Relaxed structures from a DFT study of C2H4 adsorbed on hydroxylated rutile SnO2(110), with 4.7 terminal OH and 4.7 bridging OH per nm²

They can include metastable forms and reference structures, such as a clean host or a free molecule. Learned potentials proposed many of the starting structures, and made any amorphous part.

A slab (C2H28O108Sn48), relaxed in r2SCAN+rVV10 with the first 90 atoms held:
186
Lattice="11.7086 0 0 4.0184 10.9974 0 0 0 36" pbc="T T F"
H 0.828 0.143 5.003
H 3.453 1.976 5.006
H 6.062 3.806 5
H 8.692 5.643 5.003
H 11.317 7.475 5.007
H 13.927 9.304 5.001
O 2.922 1.295 5.444
O 5.537 3.125 5.444
O 8.164 4.962 5.444
O 10.786 6.794 5.445
O 13.402 8.622 5.445
O 4.319 10.459 5.444
H 6.565 1.755 5.693
H 9.187 3.588 5.692
H 11.807 5.422 5.694
H 2.718 7.256 5.695
H 5.341 9.089 5.694
H 7.963 10.921 5.693
O 7.095 1.01 6.107
O 9.716 2.843 6.107
O 12.337 4.676 6.109
O 3.249 6.51 6.108
O 5.871 8.343 6.108
O 8.492 10.176 6.108
O 9.669 0.12 7.24
O 12.29 1.953 7.241
O 3.202 3.786 7.242
O 5.824 5.619 7.24
O 8.445 7.452 7.241
O 11.066 9.284 7.242
Sn 2.659 1.777 7.392
Sn 5.279 3.61 7.392
Sn 7.901 5.443 7.391
Sn 10.522 7.275 7.392
Sn 13.143 9.109 7.392
Sn 4.056 10.942 7.392
Sn 8.5 1.793 7.465
Sn 11.122 3.626 7.466
Sn 2.034 5.459 7.466
Sn 4.655 7.292 7.465
Sn 7.277 9.125 7.465
Sn 9.898 10.958 7.466
O 4.719 1.633 7.638
O 7.339 3.466 7.635
O 9.961 5.299 7.638
O 12.582 7.132 7.638
O 3.494 8.965 7.635
O 6.116 10.798 7.637
O 7.262 0.776 8.745
O 9.883 2.609 8.745
O 12.504 4.442 8.746
O 3.417 6.274 8.745
O 6.038 8.107 8.745
O 8.659 9.94 8.746
O 11.658 0.071 9.449
O 2.571 1.904 9.449
O 5.192 3.738 9.449
O 7.813 5.571 9.449
O 10.434 7.403 9.45
O 13.056 9.236 9.45
Sn 1.314 0.911 10.747
O 5.114 1.058 10.712
Sn 3.936 2.744 10.747
O 7.735 2.891 10.712
Sn 6.556 4.577 10.747
O 10.356 4.724 10.713
Sn 9.178 6.41 10.747
O 12.977 6.557 10.713
Sn 11.799 8.243 10.747
O 3.89 8.39 10.713
Sn 14.42 10.076 10.748
O 6.511 10.223 10.714
Sn 7.173 0.904 10.802
Sn 9.794 2.737 10.802
Sn 12.415 4.57 10.802
Sn 3.328 6.403 10.802
Sn 5.949 8.236 10.802
Sn 8.57 10.069 10.803
O 9.226 0.759 10.857
O 11.847 2.592 10.857
O 2.76 4.425 10.857
O 5.381 6.258 10.858
O 8.002 8.091 10.858
O 10.623 9.924 10.857
O 2.657 1.782 12.054
O 5.278 3.615 12.054
O 7.899 5.448 12.054
O 10.52 7.28 12.055
O 13.141 9.114 12.055
O 4.054 10.947 12.054
O 7.124 0.977 12.848
O 9.744 2.809 12.849
O 12.365 4.641 12.849
O 3.276 6.474 12.848
O 5.898 8.309 12.848
O 8.519 10.142 12.848
O 9.642 0.166 14.044
O 12.263 1.997 14.044
O 3.175 3.831 14.045
O 5.798 5.664 14.043
O 8.417 7.497 14.043
O 11.038 9.329 14.044
Sn 11.694 0.02 14.1
Sn 2.607 1.853 14.098
Sn 5.229 3.687 14.099
Sn 7.85 5.519 14.101
Sn 10.47 7.351 14.102
Sn 13.091 9.185 14.1
Sn 5.845 0.013 14.152
O 4.666 1.699 14.191
Sn 8.467 1.848 14.157
O 7.288 3.532 14.189
Sn 11.087 3.679 14.156
O 9.909 5.364 14.193
Sn 13.707 5.512 14.158
O 12.529 7.198 14.189
Sn 4.621 7.345 14.152
O 3.442 9.031 14.191
Sn 7.242 9.178 14.155
O 6.063 10.863 14.191
O 7.21 0.847 15.449
O 3.369 6.349 15.45
O 9.833 2.687 15.458
O 12.451 4.512 15.455
O 5.987 8.182 15.452
O 8.607 10.016 15.452
O 11.605 0.149 16.157
O 2.518 1.978 16.155
O 5.141 3.814 16.154
O 7.765 5.646 16.158
O 10.377 7.477 16.159
O 13.002 9.315 16.154
O 7.677 2.951 17.248
O 12.925 6.623 17.234
O 5.063 1.12 17.266
O 10.311 4.787 17.29
O 3.84 8.455 17.264
O 6.459 10.286 17.265
Sn 1.28 0.962 17.433
Sn 3.904 2.793 17.43
Sn 6.523 4.627 17.435
Sn 9.144 6.459 17.445
Sn 11.766 8.291 17.433
Sn 14.385 10.125 17.434
Sn 7.123 0.976 17.503
Sn 9.74 2.812 17.518
Sn 12.368 4.646 17.515
Sn 3.275 6.477 17.506
Sn 5.898 8.308 17.508
Sn 8.52 10.14 17.509
O 9.199 0.8 17.657
O 11.821 2.637 17.683
O 2.738 4.464 17.65
O 5.353 6.301 17.665
O 7.975 8.133 17.665
O 10.597 9.966 17.662
O 2.69 1.74 18.794
O 5.306 3.575 18.794
O 7.927 5.404 18.796
O 10.55 7.247 18.797
O 13.173 9.072 18.791
O 4.085 10.907 18.796
H 3.223 0.988 19.199
H 5.837 2.83 19.204
H 8.454 4.647 19.205
H 11.079 6.509 19.224
H 13.708 8.32 19.196
H 4.617 10.158 19.205
O 12.189 5.207 19.448
O 6.873 1.463 19.454
O 9.408 3.26 19.459
O 2.985 6.946 19.451
O 5.639 8.797 19.457
O 8.255 10.628 19.456
H 8.819 2.59 19.839
H 2.378 6.29 19.831
H 6.356 0.78 19.904
H 5.124 8.114 19.909
H 7.722 9.95 19.896
H 11.949 4.479 20.042
H 11.856 1.774 20.601
H 2.23 3.008 21.057
C 11.941 2.461 21.436
C 1.354 3.125 21.686
H 11.059 2.579 22.056
H 1.434 3.811 22.521

A slab (C2H28O108Sn48), relaxed in r2SCAN+rVV10 with the first 90 atoms held:
186
Lattice="11.7086 0 0 4.0184 10.9974 0 0 0 36" pbc="T T F"
H 0.828 0.143 5.003
H 3.453 1.976 5.006
H 6.062 3.806 5
H 8.692 5.643 5.003
H 11.317 7.475 5.007
H 13.927 9.304 5.001
O 2.922 1.295 5.444
O 5.537 3.125 5.444
O 8.164 4.962 5.444
O 10.786 6.794 5.445
O 13.402 8.622 5.445
O 4.319 10.459 5.444
H 6.565 1.755 5.693
H 9.187 3.588 5.692
H 11.807 5.422 5.694
H 2.718 7.256 5.695
H 5.341 9.089 5.694
H 7.963 10.921 5.693
O 7.095 1.01 6.107
O 9.716 2.843 6.107
O 12.337 4.676 6.109
O 3.249 6.51 6.108
O 5.871 8.343 6.108
O 8.492 10.176 6.108
O 9.669 0.12 7.24
O 12.29 1.953 7.241
O 3.202 3.786 7.242
O 5.824 5.619 7.24
O 8.445 7.452 7.241
O 11.066 9.284 7.242
Sn 2.659 1.777 7.392
Sn 5.279 3.61 7.392
Sn 7.901 5.443 7.391
Sn 10.522 7.275 7.392
Sn 13.143 9.109 7.392
Sn 4.056 10.942 7.392
Sn 8.5 1.793 7.465
Sn 11.122 3.626 7.466
Sn 2.034 5.459 7.466
Sn 4.655 7.292 7.465
Sn 7.277 9.125 7.465
Sn 9.898 10.958 7.466
O 4.719 1.633 7.638
O 7.339 3.466 7.635
O 9.961 5.299 7.638
O 12.582 7.132 7.638
O 3.494 8.965 7.635
O 6.116 10.798 7.637
O 7.262 0.776 8.745
O 9.883 2.609 8.745
O 12.504 4.442 8.746
O 3.417 6.274 8.745
O 6.038 8.107 8.745
O 8.659 9.94 8.746
O 11.658 0.071 9.449
O 2.571 1.904 9.449
O 5.192 3.738 9.449
O 7.813 5.571 9.449
O 10.434 7.403 9.45
O 13.056 9.236 9.45
Sn 1.314 0.911 10.747
O 5.114 1.058 10.712
Sn 3.936 2.744 10.747
O 7.735 2.891 10.712
Sn 6.556 4.577 10.747
O 10.356 4.724 10.713
Sn 9.178 6.41 10.747
O 12.977 6.557 10.713
Sn 11.799 8.243 10.747
O 3.89 8.39 10.713
Sn 14.42 10.076 10.748
O 6.511 10.223 10.714
Sn 7.173 0.904 10.802
Sn 9.794 2.737 10.802
Sn 12.415 4.57 10.802
Sn 3.328 6.403 10.802
Sn 5.949 8.236 10.802
Sn 8.57 10.069 10.803
O 9.226 0.759 10.857
O 11.847 2.592 10.857
O 2.76 4.425 10.857
O 5.381 6.258 10.858
O 8.002 8.091 10.858
O 10.623 9.924 10.857
O 2.657 1.782 12.054
O 5.278 3.615 12.054
O 7.899 5.448 12.054
O 10.52 7.28 12.055
O 13.141 9.114 12.055
O 4.054 10.947 12.054
O 7.124 0.977 12.847
O 9.745 2.809 12.849
O 12.366 4.642 12.849
O 3.277 6.474 12.848
O 5.899 8.309 12.847
O 8.519 10.141 12.848
O 9.642 0.167 14.044
O 12.263 1.997 14.043
O 3.175 3.831 14.045
O 5.798 5.664 14.044
O 8.418 7.497 14.043
O 11.038 9.329 14.044
Sn 11.695 0.02 14.1
Sn 2.607 1.853 14.099
Sn 5.228 3.687 14.099
Sn 7.851 5.519 14.1
Sn 10.47 7.351 14.102
Sn 13.091 9.185 14.099
Sn 5.844 0.013 14.151
O 4.666 1.699 14.19
Sn 8.467 1.848 14.156
O 7.288 3.533 14.188
Sn 11.088 3.679 14.155
O 9.909 5.365 14.193
Sn 13.707 5.512 14.158
O 12.529 7.198 14.189
Sn 4.621 7.345 14.152
O 3.442 9.032 14.19
Sn 7.242 9.178 14.155
O 6.064 10.863 14.19
O 7.21 0.847 15.447
O 3.369 6.35 15.449
O 9.833 2.688 15.457
O 12.45 4.513 15.456
O 5.987 8.182 15.451
O 8.607 10.017 15.452
O 11.607 0.151 16.157
O 2.518 1.978 16.156
O 5.141 3.813 16.153
O 7.767 5.646 16.158
O 10.378 7.477 16.159
O 13.002 9.315 16.153
O 7.676 2.952 17.244
O 12.926 6.623 17.232
O 5.064 1.121 17.268
O 10.312 4.787 17.299
O 3.841 8.456 17.262
O 6.46 10.286 17.266
Sn 1.28 0.963 17.436
Sn 3.904 2.794 17.431
Sn 6.523 4.628 17.432
Sn 9.145 6.459 17.446
Sn 11.767 8.291 17.433
Sn 14.386 10.126 17.433
Sn 7.124 0.976 17.501
Sn 9.739 2.812 17.516
Sn 12.37 4.646 17.516
Sn 3.275 6.478 17.504
Sn 5.899 8.309 17.508
Sn 8.521 10.14 17.509
O 2.74 4.466 17.645
O 9.199 0.799 17.653
O 11.82 2.638 17.685
O 5.354 6.302 17.662
O 7.975 8.133 17.666
O 10.597 9.966 17.662
O 2.69 1.743 18.795
O 5.307 3.577 18.792
O 7.927 5.403 18.796
O 10.552 7.247 18.798
O 13.174 9.072 18.79
O 4.084 10.908 18.796
H 3.223 0.993 19.2
H 5.838 2.834 19.204
H 8.451 4.644 19.203
H 11.084 6.511 19.223
H 13.709 8.321 19.195
H 4.614 10.16 19.206
O 12.204 5.211 19.448
O 2.987 6.949 19.449
O 6.881 1.467 19.453
O 9.393 3.24 19.46
O 5.638 8.796 19.458
O 8.255 10.624 19.458
H 8.781 2.575 19.815
H 2.382 6.292 19.83
H 6.374 0.781 19.91
H 5.12 8.112 19.906
H 7.722 9.944 19.893
H 11.96 4.492 20.054
H 11.625 1.936 20.571
C 12.148 2.487 21.345
H 1.485 2.247 21.498
H 10.486 3.649 21.898
C 11.53 3.414 22.068
H 12.045 3.968 22.845

A slab (C2H28O108Sn48), relaxed in r2SCAN+rVV10 with the first 90 atoms held:
186
Lattice="11.7086 0 0 4.0184 10.9974 0 0 0 36" pbc="T T F"
H 0.828 0.143 5.003
H 3.453 1.976 5.006
H 6.062 3.806 5
H 8.692 5.643 5.003
H 11.317 7.475 5.007
H 13.927 9.304 5.001
O 2.922 1.295 5.444
O 5.537 3.125 5.444
O 8.164 4.962 5.444
O 10.786 6.794 5.445
O 13.402 8.622 5.445
O 4.319 10.459 5.444
H 6.565 1.755 5.693
H 9.187 3.588 5.692
H 11.807 5.422 5.694
H 2.718 7.256 5.695
H 5.341 9.089 5.694
H 7.963 10.921 5.693
O 7.095 1.01 6.107
O 9.716 2.843 6.107
O 12.337 4.676 6.109
O 3.249 6.51 6.108
O 5.871 8.343 6.108
O 8.492 10.176 6.108
O 9.669 0.12 7.24
O 12.29 1.953 7.241
O 3.202 3.786 7.242
O 5.824 5.619 7.24
O 8.445 7.452 7.241
O 11.066 9.284 7.242
Sn 2.659 1.777 7.392
Sn 5.279 3.61 7.392
Sn 7.901 5.443 7.391
Sn 10.522 7.275 7.392
Sn 13.143 9.109 7.392
Sn 4.056 10.942 7.392
Sn 8.5 1.793 7.465
Sn 11.122 3.626 7.466
Sn 2.034 5.459 7.466
Sn 4.655 7.292 7.465
Sn 7.277 9.125 7.465
Sn 9.898 10.958 7.466
O 4.719 1.633 7.638
O 7.339 3.466 7.635
O 9.961 5.299 7.638
O 12.582 7.132 7.638
O 3.494 8.965 7.635
O 6.116 10.798 7.637
O 7.262 0.776 8.745
O 9.883 2.609 8.745
O 12.504 4.442 8.746
O 3.417 6.274 8.745
O 6.038 8.107 8.745
O 8.659 9.94 8.746
O 11.658 0.071 9.449
O 2.571 1.904 9.449
O 5.192 3.738 9.449
O 7.813 5.571 9.449
O 10.434 7.403 9.45
O 13.056 9.236 9.45
Sn 1.314 0.911 10.747
O 5.114 1.058 10.712
Sn 3.936 2.744 10.747
O 7.735 2.891 10.712
Sn 6.556 4.577 10.747
O 10.356 4.724 10.713
Sn 9.178 6.41 10.747
O 12.977 6.557 10.713
Sn 11.799 8.243 10.747
O 3.89 8.39 10.713
Sn 14.42 10.076 10.748
O 6.511 10.223 10.714
Sn 7.173 0.904 10.802
Sn 9.794 2.737 10.802
Sn 12.415 4.57 10.802
Sn 3.328 6.403 10.802
Sn 5.949 8.236 10.802
Sn 8.57 10.069 10.803
O 9.226 0.759 10.857
O 11.847 2.592 10.857
O 2.76 4.425 10.857
O 5.381 6.258 10.858
O 8.002 8.091 10.858
O 10.623 9.924 10.857
O 2.657 1.782 12.054
O 5.278 3.615 12.054
O 7.899 5.448 12.054
O 10.52 7.28 12.055
O 13.141 9.114 12.055
O 4.054 10.947 12.054
O 7.123 0.977 12.847
O 9.743 2.809 12.847
O 12.366 4.643 12.847
O 3.278 6.475 12.849
O 5.899 8.307 12.849
O 8.519 10.14 12.848
O 9.642 0.165 14.042
O 12.262 1.997 14.043
O 3.176 3.832 14.044
O 5.797 5.663 14.044
O 8.417 7.496 14.045
O 11.04 9.33 14.044
Sn 11.694 0.019 14.101
Sn 2.607 1.853 14.099
Sn 5.229 3.685 14.1
Sn 7.849 5.518 14.098
Sn 10.471 7.352 14.099
Sn 13.093 9.184 14.101
Sn 5.845 0.013 14.153
O 4.666 1.699 14.19
Sn 8.466 1.846 14.154
O 7.287 3.531 14.19
Sn 11.087 3.679 14.151
O 9.909 5.365 14.191
Sn 13.709 5.513 14.157
O 12.53 7.198 14.189
Sn 4.621 7.344 14.156
O 3.443 9.03 14.192
Sn 7.241 9.177 14.158
O 6.063 10.863 14.188
O 12.453 4.513 15.448
O 8.612 10.015 15.45
O 7.211 0.85 15.452
O 9.831 2.684 15.452
O 3.367 6.353 15.458
O 5.985 8.178 15.455
O 11.601 0.145 16.159
O 2.517 1.983 16.153
O 5.14 3.815 16.157
O 7.76 5.644 16.155
O 10.384 7.479 16.154
O 13.008 9.311 16.158
O 12.92 6.617 17.248
O 6.459 10.288 17.233
O 5.065 1.123 17.264
O 7.684 2.954 17.265
O 10.306 4.786 17.265
O 3.845 8.453 17.291
Sn 1.282 0.959 17.433
Sn 3.901 2.793 17.434
Sn 6.523 4.628 17.433
Sn 9.146 6.459 17.43
Sn 11.766 8.293 17.436
Sn 14.387 10.124 17.445
Sn 7.123 0.976 17.509
Sn 9.745 2.808 17.508
Sn 12.366 4.641 17.503
Sn 3.275 6.477 17.518
Sn 5.903 8.312 17.515
Sn 8.518 10.142 17.506
O 7.981 8.13 17.65
O 9.199 0.801 17.665
O 11.821 2.634 17.661
O 2.733 4.465 17.657
O 5.355 6.303 17.683
O 10.595 9.967 17.665
O 2.689 1.74 18.791
O 5.31 3.576 18.796
O 7.932 5.406 18.795
O 10.548 7.241 18.794
O 13.17 9.069 18.796
O 4.085 10.913 18.797
H 3.223 0.989 19.196
H 5.841 2.827 19.205
H 8.466 4.654 19.2
H 11.08 6.495 19.204
H 13.697 8.313 19.204
H 4.614 10.175 19.224
O 5.724 8.873 19.447
O 6.863 1.465 19.457
O 9.48 3.296 19.456
O 12.115 5.129 19.454
O 2.942 6.925 19.459
O 8.227 10.612 19.451
H 2.352 6.255 19.838
H 7.62 9.956 19.83
H 6.349 0.781 19.909
H 8.947 2.618 19.896
H 11.598 4.445 19.904
H 5.489 8.145 20.043
H 5.393 5.449 20.605
H 7.477 6.676 21.071
C 5.475 6.138 21.438
C 6.598 6.799 21.693
H 4.589 6.263 22.05
H 6.675 7.489 22.526

A slab (C2H28O108Sn48), relaxed in r2SCAN+rVV10 with the first 90 atoms held:
186
Lattice="11.7086 0 0 4.0184 10.9974 0 0 0 36" pbc="T T F"
H 0.828 0.143 5.003
H 3.453 1.976 5.006
H 6.062 3.806 5
H 8.692 5.643 5.003
H 11.317 7.475 5.007
H 13.927 9.304 5.001
O 2.922 1.295 5.444
O 5.537 3.125 5.444
O 8.164 4.962 5.444
O 10.786 6.794 5.445
O 13.402 8.622 5.445
O 4.319 10.459 5.444
H 6.565 1.755 5.693
H 9.187 3.588 5.692
H 11.807 5.422 5.694
H 2.718 7.256 5.695
H 5.341 9.089 5.694
H 7.963 10.921 5.693
O 7.095 1.01 6.107
O 9.716 2.843 6.107
O 12.337 4.676 6.109
O 3.249 6.51 6.108
O 5.871 8.343 6.108
O 8.492 10.176 6.108
O 9.669 0.12 7.24
O 12.29 1.953 7.241
O 3.202 3.786 7.242
O 5.824 5.619 7.24
O 8.445 7.452 7.241
O 11.066 9.284 7.242
Sn 2.659 1.777 7.392
Sn 5.279 3.61 7.392
Sn 7.901 5.443 7.391
Sn 10.522 7.275 7.392
Sn 13.143 9.109 7.392
Sn 4.056 10.942 7.392
Sn 8.5 1.793 7.465
Sn 11.122 3.626 7.466
Sn 2.034 5.459 7.466
Sn 4.655 7.292 7.465
Sn 7.277 9.125 7.465
Sn 9.898 10.958 7.466
O 4.719 1.633 7.638
O 7.339 3.466 7.635
O 9.961 5.299 7.638
O 12.582 7.132 7.638
O 3.494 8.965 7.635
O 6.116 10.798 7.637
O 7.262 0.776 8.745
O 9.883 2.609 8.745
O 12.504 4.442 8.746
O 3.417 6.274 8.745
O 6.038 8.107 8.745
O 8.659 9.94 8.746
O 11.658 0.071 9.449
O 2.571 1.904 9.449
O 5.192 3.738 9.449
O 7.813 5.571 9.449
O 10.434 7.403 9.45
O 13.056 9.236 9.45
Sn 1.314 0.911 10.747
O 5.114 1.058 10.712
Sn 3.936 2.744 10.747
O 7.735 2.891 10.712
Sn 6.556 4.577 10.747
O 10.356 4.724 10.713
Sn 9.178 6.41 10.747
O 12.977 6.557 10.713
Sn 11.799 8.243 10.747
O 3.89 8.39 10.713
Sn 14.42 10.076 10.748
O 6.511 10.223 10.714
Sn 7.173 0.904 10.802
Sn 9.794 2.737 10.802
Sn 12.415 4.57 10.802
Sn 3.328 6.403 10.802
Sn 5.949 8.236 10.802
Sn 8.57 10.069 10.803
O 9.226 0.759 10.857
O 11.847 2.592 10.857
O 2.76 4.425 10.857
O 5.381 6.258 10.858
O 8.002 8.091 10.858
O 10.623 9.924 10.857
O 2.657 1.782 12.054
O 5.278 3.615 12.054
O 7.899 5.448 12.054
O 10.52 7.28 12.055
O 13.141 9.114 12.055
O 4.054 10.947 12.054
O 12.36 4.626 12.847
O 3.295 6.475 12.849
O 7.131 0.965 12.869
O 9.74 2.791 12.863
O 5.918 8.301 12.866
O 8.529 10.129 12.869
Sn 11.699 0.011 14.1
O 9.643 0.158 14.119
Sn 2.613 1.843 14.092
O 12.261 1.996 14.107
Sn 5.236 3.678 14.099
Sn 11.076 3.669 14.143
O 3.179 3.83 14.096
Sn 7.852 5.51 14.1
Sn 13.713 5.508 14.099
O 5.796 5.662 14.102
Sn 4.633 7.349 14.145
Sn 10.48 7.341 14.098
O 8.423 7.491 14.131
Sn 13.101 9.174 14.102
O 11.049 9.323 14.129
Sn 5.851 0.011 14.168
O 4.671 1.697 14.235
Sn 8.465 1.84 14.173
O 7.29 3.527 14.233
O 9.909 5.357 14.225
O 12.54 7.189 14.215
O 3.448 9.023 14.224
Sn 7.245 9.175 14.177
O 6.065 10.857 14.226
O 12.437 4.576 15.444
O 7.211 0.868 15.51
O 9.815 2.719 15.504
O 3.328 6.377 15.461
O 5.945 8.193 15.515
O 8.609 10.019 15.489
O 11.623 0.09 16.198
O 2.527 1.959 16.176
O 5.161 3.81 16.204
O 7.777 5.606 16.201
O 10.465 7.391 16.205
O 13.07 9.22 16.221
O 5.071 1.117 17.337
O 6.458 10.277 17.339
Sn 1.29 0.946 17.446
Sn 3.912 2.765 17.427
Sn 12.384 4.614 17.442
Sn 9.14 6.46 17.447
O 7.713 2.965 17.456
Sn 6.532 4.621 17.483
O 10.353 4.812 17.451
Sn 3.294 6.425 17.463
Sn 11.765 8.298 17.474
Sn 8.519 10.138 17.523
Sn 14.395 10.128 17.486
Sn 7.127 0.981 17.557
Sn 9.771 2.801 17.55
Sn 5.904 8.301 17.566
O 3.795 8.395 17.563
O 11.848 2.628 17.651
O 2.721 4.434 17.681
O 12.954 6.606 17.651
O 7.978 8.122 17.688
O 10.598 9.963 17.715
O 9.212 0.806 17.759
O 5.339 6.281 17.783
O 2.693 1.749 18.849
O 5.256 3.608 18.891
O 7.929 5.444 18.874
O 10.466 7.348 18.885
O 13.093 9.179 18.915
O 4.087 10.931 18.866
H 3.222 1.007 19.251
H 5.776 2.868 19.307
H 8.462 4.739 19.308
H 4.617 10.205 19.289
H 9.983 7.999 19.416
H 12.642 9.854 19.443
O 6.829 1.333 19.543
O 5.783 8.816 19.546
O 8.287 10.522 19.514
O 9.766 3.291 19.566
O 12.106 4.655 19.637
H 11.326 4.052 19.828
H 3.933 5.284 19.84
O 3.342 6.058 19.793
H 7.612 9.908 19.848
H 6.16 0.705 19.858
H 9.386 2.577 20.093
H 5.409 8.096 20.066
H 2.126 3.737 20.359
H 13.268 6.726 20.502
C 13.17 4.574 20.6
C 2.225 5.886 20.699
H 12.709 4.385 21.572
H 2.625 5.976 21.712
